Relaxed structures: Fm-3m CrN(100) on I41/amd NbBO4(100)

2 cells of CrN(100) on 1 of NbBO4(100), with [01-1] along [001]; the film is strained by +4.1% and −4.9% in the plane and +0.4% along its normal. The learned potential PET-MAD placed the film on the substrate, for up to three pairs of terminations. DFT then relaxed up to 6 Å on each side of the interface, with the rest of the substrate held and the rest of the film rigid, and the same atoms of each slab alone.

The interface (12 B, 44 Cr, 44 N, 12 Nb and 48 O atoms), relaxed in r2SCAN+rVV10:
160
Lattice="5.4821 0 0 0 6.2162 0 0 0 53.76" pbc="T T F"
O 5.195 0 6.574
O 4.399 3.107 6.574
O 3.123 1.085 7.524
O 0.99 2.02 7.524
B 5.462 3.105 7.543
O 0.988 4.192 7.522
O 3.123 5.128 7.522
B 4.133 6.214 7.543
Nb 2.829 3.107 7.697
Nb 1.283 6.213 7.697
O 4.579 3.106 8.802
O 5.015 6.214 8.8
O 2.346 3.109 9.657
O 1.768 6.215 9.657
Nb 5.471 0 10.775
O 3.688 1.111 10.783
O 0.425 1.996 10.784
B 1.376 3.107 10.779
Nb 4.123 3.108 10.775
O 0.425 4.22 10.784
O 3.688 5.104 10.784
B 2.736 6.215 10.779
O 1.783 0 11.886
O 2.329 3.108 11.886
O 5.07 0 12.772
O 4.524 3.108 12.772
Nb 1.371 0 13.883
B 4.112 0 13.883
O 3.153 1.111 13.883
O 0.958 1.997 13.883
B 0 3.108 13.883
Nb 2.741 3.108 13.883
O 0.958 4.219 13.883
O 3.153 5.105 13.883
O 5.07 0 14.994
O 4.524 3.108 14.994
O 1.783 0 15.88
O 2.329 3.108 15.88
Nb 0 0 16.991
B 2.741 0 16.991
O 3.7 1.111 16.991
O 0.412 1.997 16.991
B 1.371 3.108 16.991
Nb 4.112 3.108 16.991
O 0.412 4.219 16.991
O 3.7 5.105 16.991
O 1.783 0 18.102
O 2.329 3.108 18.102
O 5.07 0 18.988
O 4.524 3.108 18.988
Nb 1.372 -0.001 20.105
B 4.112 0 20.096
O 3.155 1.113 20.095
O 0.949 1.997 20.094
Nb 2.729 3.108 20.095
B 5.481 3.108 20.088
O 0.949 4.218 20.094
O 3.155 5.103 20.095
O 4.513 3.108 21.21
O 5.071 6.215 21.209
O 2.279 3.107 22.086
O 1.82 6.215 22.095
Nb 4.059 3.107 23.163
Nb 0.057 6.215 23.2
O 3.732 1.101 23.274
O 0.377 2.015 23.306
B 1.365 3.107 23.271
O 0.377 4.199 23.306
O 3.732 5.113 23.274
B 2.756 6.215 23.26
O 2.355 3.107 24.307
O 1.797 6.215 24.323
Cr 4.859 0.001 26.348
Cr 2.141 3.107 26.274
Cr 2.087 6.215 26.266
N 3.501 1.544 26.398
N 0.734 1.573 26.407
Cr 4.882 3.109 26.423
N 0.734 4.642 26.407
N 3.501 4.674 26.398
N 4.77 0.002 28.42
Cr 0.659 1.549 28.394
Cr 3.389 1.549 28.379
N 2.03 3.107 28.402
N 4.754 3.11 28.392
Cr 0.659 4.667 28.394
Cr 3.389 4.668 28.379
N 2.033 6.215 28.397
Cr 1.904 0 30.454
Cr 4.649 0 30.468
N 0.544 1.555 30.494
N 3.282 1.556 30.497
Cr 1.909 3.108 30.456
Cr 4.648 3.109 30.483
N 0.544 4.661 30.494
N 3.282 4.66 30.497
N 1.805 0 32.538
N 4.546 0 32.538
Cr 0.434 1.554 32.538
Cr 3.175 1.554 32.538
N 1.805 3.108 32.538
N 4.546 3.108 32.538
Cr 0.434 4.662 32.538
Cr 3.175 4.662 32.538
Cr 1.706 0 34.619
Cr 4.447 0 34.619
N 0.335 1.554 34.619
N 3.076 1.554 34.619
Cr 1.706 3.108 34.619
Cr 4.447 3.108 34.619
N 0.335 4.662 34.619
N 3.076 4.662 34.619
N 1.606 0 36.701
N 4.347 0 36.701
Cr 0.236 1.554 36.701
Cr 2.977 1.554 36.701
N 1.606 3.108 36.701
N 4.347 3.108 36.701
Cr 0.236 4.662 36.701
Cr 2.977 4.662 36.701
Cr 1.507 0 38.782
Cr 4.248 0 38.782
N 0.137 1.554 38.782
N 2.878 1.554 38.782
Cr 1.507 3.108 38.782
Cr 4.248 3.108 38.782
N 0.137 4.662 38.782
N 2.878 4.662 38.782
N 1.408 0 40.864
N 4.149 0 40.864
Cr 0.037 1.554 40.864
Cr 2.778 1.554 40.864
N 1.408 3.108 40.864
N 4.149 3.108 40.864
Cr 0.037 4.662 40.864
Cr 2.778 4.662 40.864
Cr 1.308 0 42.945
Cr 4.05 0 42.945
N 2.679 1.554 42.945
N 5.42 1.554 42.945
Cr 1.308 3.108 42.945
Cr 4.05 3.108 42.945
N 2.679 4.662 42.945
N 5.42 4.662 42.945
N 1.209 0 45.026
N 3.95 0 45.026
Cr 2.58 1.554 45.026
Cr 5.321 1.554 45.026
N 1.209 3.108 45.026
N 3.95 3.108 45.026
Cr 2.58 4.662 45.026
Cr 5.321 4.662 45.026
Cr 1.11 0 47.108
Cr 3.851 0 47.108
N 2.481 1.554 47.108
N 5.222 1.554 47.108
Cr 1.11 3.108 47.108
Cr 3.851 3.108 47.108
N 2.481 4.662 47.108
N 5.222 4.662 47.108

The strained slab of Fm-3m CrN(100) alone (44 Cr and 44 N atoms), relaxed in r2SCAN+rVV10:
88
Lattice="5.4821 0 0 0 6.2162 0 0 0 34.56" pbc="T T F"
N 0.704 1.55 6.947
N 3.445 1.55 6.947
N 0.704 4.659 6.947
N 3.445 4.659 6.947
Cr 2.09 3.105 6.997
Cr 4.831 3.105 6.997
Cr 2.09 6.213 6.997
Cr 4.831 6.213 6.997
Cr 0.607 1.551 8.986
Cr 3.348 1.551 8.986
N 1.956 3.105 8.967
N 4.697 3.105 8.967
Cr 0.607 4.659 8.986
Cr 3.348 4.659 8.986
N 1.956 6.213 8.967
N 4.697 6.213 8.967
N 0.494 1.551 11.069
N 3.235 1.551 11.069
Cr 1.863 3.105 11.065
Cr 4.605 3.105 11.065
N 0.494 4.659 11.069
N 3.235 4.659 11.069
Cr 1.863 6.213 11.065
Cr 4.605 6.213 11.065
Cr 0.389 1.551 13.117
Cr 3.13 1.551 13.117
N 1.76 3.105 13.117
N 4.501 3.105 13.117
Cr 0.389 4.659 13.117
Cr 3.13 4.659 13.117
N 1.76 6.213 13.117
N 4.501 6.213 13.117
N 0.29 1.551 15.198
N 3.031 1.551 15.198
Cr 1.66 3.105 15.198
Cr 4.401 3.105 15.198
N 0.29 4.659 15.198
N 3.031 4.659 15.198
Cr 1.66 6.213 15.198
Cr 4.401 6.213 15.198
Cr 0.19 1.551 17.28
Cr 2.932 1.551 17.28
N 1.561 3.105 17.28
N 4.302 3.105 17.28
Cr 0.19 4.659 17.28
Cr 2.932 4.659 17.28
N 1.561 6.213 17.28
N 4.302 6.213 17.28
N 0.091 1.551 19.361
N 2.832 1.551 19.361
Cr 1.462 3.105 19.361
Cr 4.203 3.105 19.361
N 0.091 4.659 19.361
N 2.832 4.659 19.361
Cr 1.462 6.213 19.361
Cr 4.203 6.213 19.361
Cr 2.733 1.551 21.443
Cr 5.474 1.551 21.443
N 1.362 3.105 21.443
N 4.104 3.105 21.443
Cr 2.733 4.659 21.443
Cr 5.474 4.659 21.443
N 1.362 6.213 21.443
N 4.104 6.213 21.443
N 2.634 1.551 23.524
N 5.375 1.551 23.524
Cr 1.263 3.105 23.524
Cr 4.004 3.105 23.524
N 2.634 4.659 23.524
N 5.375 4.659 23.524
Cr 1.263 6.213 23.524
Cr 4.004 6.213 23.524
Cr 2.534 1.551 25.606
Cr 5.276 1.551 25.606
N 1.164 3.105 25.606
N 3.905 3.105 25.606
Cr 2.534 4.659 25.606
Cr 5.276 4.659 25.606
N 1.164 6.213 25.606
N 3.905 6.213 25.606
N 2.435 1.551 27.688
N 5.176 1.551 27.688
Cr 1.065 3.105 27.688
Cr 3.806 3.105 27.688
N 2.435 4.659 27.688
N 5.176 4.659 27.688
Cr 1.065 6.213 27.688
Cr 3.806 6.213 27.688
